Relaxed surfaces of ZrOsP (P-62m)

Miller indices refer to the conventional cell with roughly a = 6.5 Å, c = 3.9 Å. A slab's termination, or an adsorbate's site, needn't be the most stable one. Unless it was free, the lattice is the bulk crystal's, which may come from another functional.

A (11-21) slab with N added as an adsorbate (NOs9P9Zr9), relaxed in RPBE with the first 15 atoms held:
28
Lattice="7.5565 0 0 -0.7823 7.5159 0 0 0 21.2408" pbc="T T F"
P 5.598 3.408 6.189
P 2.81 5.921 6.189
Zr 4.923 0.731 6.546
Zr 0.217 4.972 6.546
Zr 2.907 3.226 6.998
Os 2.125 0.261 7.094
Os 0.04 2.141 7.094
P 6.562 7.281 7.294
Os 4.911 5.449 7.599
P 3.778 1.397 8.739
P 0.999 3.903 8.739
Zr 5.934 3.093 8.947
Zr 2.462 6.223 8.947
Os 5.874 0.196 9.351
Os -0.413 5.863 9.351
Zr 1.133 1.239 9.574
Os 3.161 3.524 9.814
P 4.817 5.424 10.007
Zr 0.592 4.132 11.343
P 6.665 1.84 11.372
Zr 4.082 0.961 11.481
P 1.069 6.775 11.451
Os 5.319 3.795 11.59
Os 3.165 5.591 11.729
Zr 5.953 6.766 12.113
Os 1.358 1.527 12.174
P 2.996 3.292 12.293
N 4.064 7.042 12.804
